Relaxed structures from a DFT study of CF4 adsorbed on β-Si3N4(0001) with 6.0 NH2 and 6.0 NH per nm²

They can include metastable forms and reference structures, such as a clean host or a free molecule. Learned potentials proposed many of the starting structures, and made any amorphous part.

A slab (CF4H45N69Si45), relaxed in r2SCAN+rVV10 with the first 60 atoms held:
164
Lattice="13.1581 0 0 -6.5791 11.3953 0 0 0 26" pbc="T T F"
H 10.907 0.976 5
H 6.859 1.361 5
H 1.971 1.461 5
H 4.328 4.775 5
H 0.28 5.159 5
H 8.55 5.26 5
H -2.251 8.573 5
H 6.859 8.957 5
H 1.971 9.058 5
H 4.546 1.866 5.36
H -0.657 2.727 5.36
H 9.268 3.005 5.359
H -2.033 5.664 5.36
H 5.922 6.525 5.36
H 2.689 6.803 5.359
H 4.546 9.463 5.36
H -0.657 10.323 5.36
H -3.89 10.602 5.359
N 8.772 0 6.197
Si 10.487 0.212 6.197
Si 7.731 1.379 6.197
Si 1.52 2.207 6.197
N -0.203 2.392 6.197
N 4.609 2.426 6.197
N 8.752 2.779 6.197
N 2.193 3.798 6.197
Si 3.908 4.011 6.197
Si 1.152 5.177 6.197
Si 8.099 6.006 6.197
N -1.97 6.225 6.197
N 6.376 6.191 6.197
N 2.173 6.577 6.197
N -4.386 7.597 6.197
Si -2.672 7.809 6.197
Si 7.731 8.975 6.197
Si 1.52 9.804 6.197
N -0.203 9.989 6.197
N 4.609 10.023 6.197
N -4.406 10.375 6.197
N 4.386 0 7.649
N 10.985 1.02 7.649
N 1.97 1.372 7.649
N 6.782 1.406 7.649
Si 5.059 1.591 7.649
Si -1.152 2.42 7.649
Si 9.251 3.586 7.649
N -2.193 3.799 7.649
N 4.406 4.818 7.649
N 0.203 5.205 7.649
N 8.549 5.171 7.649
Si -1.52 5.389 7.649
Si 5.427 6.218 7.649
Si 2.672 7.384 7.649
N 4.386 7.597 7.649
N -2.173 8.617 7.649
N 1.97 8.969 7.649
N 6.782 9.003 7.649
Si 5.059 9.188 7.649
Si -1.152 10.017 7.649
Si -3.908 11.183 7.649
N 8.772 0 9.131
Si 10.493 0.2 9.102
Si 7.738 1.39 9.102
Si 1.506 2.208 9.102
N -0.219 2.391 9.094
N 4.617 2.413 9.096
N 8.76 2.792 9.094
N 2.193 3.798 9.131
Si 3.914 3.998 9.102
Si 1.159 5.189 9.102
Si 8.085 6.007 9.102
N -1.962 6.212 9.094
N 6.359 6.19 9.095
N 2.181 6.591 9.095
N -4.386 7.597 9.131
Si -2.665 7.797 9.102
Si 7.738 8.987 9.102
Si 1.506 9.805 9.103
N -0.219 9.989 9.096
N 4.617 10.01 9.095
N -4.399 10.389 9.096
N 10.991 1.002 10.556
N 1.951 1.376 10.557
N 6.795 1.421 10.557
Si 5.075 1.587 10.557
Si -1.163 2.408 10.555
Si 9.248 3.603 10.553
N -2.192 3.798 10.644
N 4.411 4.8 10.557
N 0.217 5.219 10.556
N 8.53 5.174 10.556
Si -1.503 5.384 10.554
Si 5.415 6.206 10.557
Si 2.666 7.401 10.557
N 4.385 7.597 10.649
N -2.168 8.599 10.557
N 1.95 8.974 10.558
N 6.795 9.017 10.557
Si 5.075 9.184 10.557
Si -1.164 10.005 10.558
Si -3.912 11.199 10.558
N 4.386 0 10.65
N -0.159 2.422 11.937
N 4.563 2.451 11.94
N 8.761 2.725 11.935
N -2.02 6.246 11.936
N 6.42 6.217 11.939
N 2.174 6.524 11.939
N -0.159 10.02 11.941
N 4.561 10.048 11.939
N -4.403 10.32 11.94
Si 10.477 0.227 12.019
Si 7.728 1.367 12.017
Si 1.535 2.21 12.019
Si 3.897 4.024 12.02
Si 1.144 5.161 12.02
Si 8.115 6.005 12.019
Si -2.684 7.818 12.016
Si 7.723 8.959 12.02
Si 1.537 9.807 12.022
N 8.772 0.002 12.183
N 2.193 3.798 12.184
N 8.77 7.595 12.182
H 4.147 1.819 12.624
H 9.518 2.679 12.616
H -0.499 3.099 12.619
H -2.436 5.613 12.617
H 2.93 6.479 12.621
H 6.082 6.895 12.621
H 4.144 9.416 12.621
H -3.648 10.277 12.623
H -0.5 10.69 12.629
N 10.918 1.128 13.428
N 6.737 1.318 13.435
N 2.093 1.378 13.426
N 4.337 4.926 13.428
N 0.142 5.091 13.426
N 8.676 5.173 13.426
N -2.236 8.71 13.428
N 6.723 8.889 13.428
N 2.098 8.976 13.429
H 6.079 2.078 13.547
H -1.252 8.902 13.549
H 1.785 0.426 13.563
H 11.898 1.334 13.559
H 8.368 4.22 13.557
H 5.316 5.133 13.562
H -0.526 5.837 13.559
H 1.785 8.024 13.56
H 6.054 9.634 13.561
H 10.49 0.8 14.282
H 7.272 1.175 14.281
H 2.045 1.913 14.281
H 3.905 4.605 14.284
H 0.636 4.88 14.282
H 8.607 5.706 14.282
H -2.649 8.358 14.281
H 7.218 8.678 14.283
H 2.02 9.51 14.284
F 4.33 0.066 15.113
F -0.45 10.295 15.446
C -1.359 11.084 16.003
F 5.826 0.755 16.513
F -1.964 10.419 16.982

A slab (CF4H45N69Si45), relaxed in r2SCAN+rVV10 with the first 60 atoms held:
164
Lattice="13.1581 0 0 -6.5791 11.3953 0 0 0 26" pbc="T T F"
H 10.907 0.976 5
H 6.859 1.361 5
H 1.971 1.461 5
H 4.328 4.775 5
H 0.28 5.159 5
H 8.55 5.26 5
H -2.251 8.573 5
H 6.859 8.957 5
H 1.971 9.058 5
H 4.546 1.866 5.36
H -0.657 2.727 5.36
H 9.268 3.005 5.359
H -2.033 5.664 5.36
H 5.922 6.525 5.36
H 2.689 6.803 5.359
H 4.546 9.463 5.36
H -0.657 10.323 5.36
H -3.89 10.602 5.359
N 8.772 0 6.197
Si 10.487 0.212 6.197
Si 7.731 1.379 6.197
Si 1.52 2.207 6.197
N -0.203 2.392 6.197
N 4.609 2.426 6.197
N 8.752 2.779 6.197
N 2.193 3.798 6.197
Si 3.908 4.011 6.197
Si 1.152 5.177 6.197
Si 8.099 6.006 6.197
N -1.97 6.225 6.197
N 6.376 6.191 6.197
N 2.173 6.577 6.197
N -4.386 7.597 6.197
Si -2.672 7.809 6.197
Si 7.731 8.975 6.197
Si 1.52 9.804 6.197
N -0.203 9.989 6.197
N 4.609 10.023 6.197
N -4.406 10.375 6.197
N 4.386 0 7.649
N 10.985 1.02 7.649
N 1.97 1.372 7.649
N 6.782 1.406 7.649
Si 5.059 1.591 7.649
Si -1.152 2.42 7.649
Si 9.251 3.586 7.649
N -2.193 3.799 7.649
N 4.406 4.818 7.649
N 0.203 5.205 7.649
N 8.549 5.171 7.649
Si -1.52 5.389 7.649
Si 5.427 6.218 7.649
Si 2.672 7.384 7.649
N 4.386 7.597 7.649
N -2.173 8.617 7.649
N 1.97 8.969 7.649
N 6.782 9.003 7.649
Si 5.059 9.188 7.649
Si -1.152 10.017 7.649
Si -3.908 11.183 7.649
N 8.772 0 9.131
Si 10.493 0.201 9.102
Si 7.738 1.391 9.102
Si 1.506 2.208 9.102
N -0.22 2.392 9.096
N 4.617 2.413 9.095
N 8.76 2.792 9.096
N 2.193 3.798 9.131
Si 3.914 3.998 9.102
Si 1.159 5.189 9.102
Si 8.085 6.006 9.102
N -1.962 6.211 9.095
N 6.36 6.189 9.094
N 2.181 6.59 9.094
N -4.386 7.597 9.131
Si -2.665 7.797 9.102
Si 7.738 8.987 9.102
Si 1.505 9.805 9.102
N -0.219 9.989 9.095
N 4.617 10.01 9.094
N -4.399 10.39 9.095
N 4.386 0 10.649
N 10.991 1.002 10.557
N 1.951 1.377 10.558
N 6.795 1.421 10.557
Si 5.075 1.587 10.557
Si -1.163 2.409 10.558
Si 9.246 3.602 10.558
N 4.411 4.8 10.556
N 0.216 5.219 10.557
N 8.53 5.174 10.557
Si -1.504 5.386 10.557
Si 5.415 6.206 10.555
Si 2.669 7.401 10.554
N 4.387 7.596 10.644
N -2.168 8.599 10.557
N 1.951 8.973 10.556
N 6.795 9.017 10.556
Si 5.076 9.182 10.554
Si -1.164 10.005 10.557
Si -3.913 11.199 10.557
N -2.193 3.799 10.651
N -0.158 2.421 11.941
N 4.562 2.452 11.939
N 8.756 2.723 11.94
N 6.42 6.22 11.936
N -2.017 6.251 11.94
N 2.18 6.524 11.935
N -0.159 10.016 11.939
N 4.559 10.044 11.935
N -4.405 10.322 11.939
Si 10.474 0.222 12.016
Si 7.724 1.362 12.02
Si 1.537 2.21 12.021
Si 3.898 4.025 12.02
Si 1.148 5.165 12.018
Si 8.114 6.008 12.019
Si -2.683 7.824 12.02
Si 7.723 8.96 12.019
Si 1.536 9.804 12.019
N 2.193 3.8 12.184
N -4.387 7.597 12.183
N 2.192 11.393 12.182
H 4.144 1.82 12.621
H 9.509 2.683 12.625
H -0.499 3.095 12.627
H -2.432 5.618 12.623
H 2.937 6.478 12.617
H 6.08 6.896 12.619
H 4.142 9.411 12.617
H -3.649 10.277 12.62
H -0.497 10.694 12.621
N 10.928 1.109 13.43
N 6.724 1.292 13.429
N 2.099 1.378 13.428
N 4.338 4.928 13.427
N 0.152 5.111 13.43
N 8.671 5.177 13.426
N -2.243 8.725 13.428
N 6.721 8.889 13.426
N 2.097 8.973 13.427
H 11.917 1.29 13.542
H 1.788 0.426 13.56
H 6.055 2.037 13.562
H 8.365 4.225 13.564
H 5.318 5.131 13.561
H -0.508 5.866 13.555
H 1.787 8.02 13.558
H -1.263 8.932 13.562
H 6.051 9.633 13.559
H 10.526 0.741 14.282
H 7.221 1.083 14.283
H 2.03 1.912 14.284
H 3.907 4.603 14.282
H 0.666 4.924 14.281
H 8.624 5.713 14.281
H -2.675 8.404 14.283
H 7.213 8.676 14.282
H 2.026 9.506 14.282
F 10.904 3.883 15.105
F -0.467 2.702 15.452
C -1.547 3.236 16.005
F 10.876 2.269 16.543
F -1.17 4.077 16.962

A slab (CF4H45N69Si45), relaxed in r2SCAN+rVV10 with the first 60 atoms held:
164
Lattice="13.1581 0 0 -6.5791 11.3953 0 0 0 26" pbc="T T F"
H 10.907 0.976 5
H 6.859 1.361 5
H 1.971 1.461 5
H 4.328 4.775 5
H 0.28 5.159 5
H 8.55 5.26 5
H -2.251 8.573 5
H 6.859 8.957 5
H 1.971 9.058 5
H 4.546 1.866 5.36
H -0.657 2.727 5.36
H 9.268 3.005 5.359
H -2.033 5.664 5.36
H 5.922 6.525 5.36
H 2.689 6.803 5.359
H 4.546 9.463 5.36
H -0.657 10.323 5.36
H -3.89 10.602 5.359
N 8.772 0 6.197
Si 10.487 0.212 6.197
Si 7.731 1.379 6.197
Si 1.52 2.207 6.197
N -0.203 2.392 6.197
N 4.609 2.426 6.197
N 8.752 2.779 6.197
N 2.193 3.798 6.197
Si 3.908 4.011 6.197
Si 1.152 5.177 6.197
Si 8.099 6.006 6.197
N -1.97 6.225 6.197
N 6.376 6.191 6.197
N 2.173 6.577 6.197
N -4.386 7.597 6.197
Si -2.672 7.809 6.197
Si 7.731 8.975 6.197
Si 1.52 9.804 6.197
N -0.203 9.989 6.197
N 4.609 10.023 6.197
N -4.406 10.375 6.197
N 4.386 0 7.649
N 10.985 1.02 7.649
N 1.97 1.372 7.649
N 6.782 1.406 7.649
Si 5.059 1.591 7.649
Si -1.152 2.42 7.649
Si 9.251 3.586 7.649
N -2.193 3.799 7.649
N 4.406 4.818 7.649
N 0.203 5.205 7.649
N 8.549 5.171 7.649
Si -1.52 5.389 7.649
Si 5.427 6.218 7.649
Si 2.672 7.384 7.649
N 4.386 7.597 7.649
N -2.173 8.617 7.649
N 1.97 8.969 7.649
N 6.782 9.003 7.649
Si 5.059 9.188 7.649
Si -1.152 10.017 7.649
Si -3.908 11.183 7.649
N 8.772 0 9.131
Si 10.493 0.2 9.102
Si 7.737 1.39 9.102
Si 1.506 2.208 9.102
N -0.219 2.391 9.094
N 4.617 2.413 9.096
N 8.759 2.792 9.094
N 2.193 3.798 9.131
Si 3.914 3.998 9.103
Si 1.159 5.189 9.102
Si 8.085 6.007 9.102
N -1.962 6.212 9.094
N 6.36 6.19 9.095
N 2.181 6.591 9.095
N -4.386 7.597 9.131
Si -2.665 7.797 9.102
Si 7.738 8.987 9.103
Si 1.506 9.805 9.102
N -0.219 9.989 9.095
N 4.618 10.01 9.095
N -4.399 10.389 9.096
N 10.99 1.002 10.556
N 1.951 1.376 10.557
N 6.795 1.421 10.557
Si 5.075 1.587 10.558
Si -1.165 2.408 10.554
Si 9.245 3.602 10.555
N 10.964 3.798 10.644
N 4.412 4.8 10.557
N 0.216 5.219 10.556
N 8.53 5.175 10.556
Si -1.504 5.384 10.554
Si 5.416 6.207 10.557
Si 2.667 7.401 10.557
N 4.386 7.597 10.649
N -2.168 8.598 10.557
N 1.952 8.974 10.557
N 6.796 9.017 10.558
Si 5.076 9.184 10.557
Si -1.163 10.005 10.557
Si -3.912 11.198 10.558
N 4.386 -0.001 10.65
N -0.161 2.425 11.935
N 4.559 2.45 11.94
N 8.755 2.725 11.937
N -2.02 6.245 11.935
N 6.421 6.219 11.939
N 2.174 6.525 11.939
N -0.158 10.016 11.94
N 4.562 10.049 11.939
N -4.403 10.322 11.941
Si 10.477 0.227 12.019
Si 7.725 1.364 12.019
Si 1.533 2.214 12.016
Si 3.896 4.025 12.021
Si 1.143 5.163 12.019
Si 8.116 6.007 12.02
Si -2.68 7.818 12.018
Si 7.725 8.959 12.022
Si 1.537 9.806 12.02
N 8.773 0 12.183
N 2.192 3.801 12.182
N -4.385 7.596 12.184
H 4.146 1.818 12.625
H 9.512 2.682 12.619
H -0.5 3.104 12.616
H -2.438 5.612 12.617
H 2.931 6.479 12.621
H 6.082 6.897 12.621
H 4.146 9.416 12.621
H -3.65 10.282 12.628
H -0.499 10.692 12.623
N 10.917 1.13 13.426
N 6.727 1.297 13.426
N 2.075 1.378 13.43
N 4.337 4.926 13.429
N 0.142 5.093 13.427
N 8.677 5.175 13.428
N -2.228 8.706 13.431
N 6.723 8.889 13.429
N 2.098 8.975 13.428
H 1.736 0.432 13.543
H 11.897 1.337 13.558
H 6.056 2.039 13.564
H 8.364 4.223 13.56
H 5.316 5.132 13.561
H -0.528 5.837 13.558
H 1.787 8.023 13.562
H -1.244 8.9 13.554
H 6.056 9.636 13.561
H 10.488 0.807 14.282
H 7.214 1.07 14.281
H 1.955 1.911 14.281
H 3.907 4.6 14.283
H 0.639 4.887 14.282
H 8.609 5.709 14.282
H -2.644 8.351 14.281
H 7.223 8.685 14.284
H 2.036 9.51 14.283
F 4.482 0.016 15.096
F -4.011 10.446 15.436
C -3.007 11.108 15.995
F 3.103 0.825 16.549
F -2.463 10.349 16.94
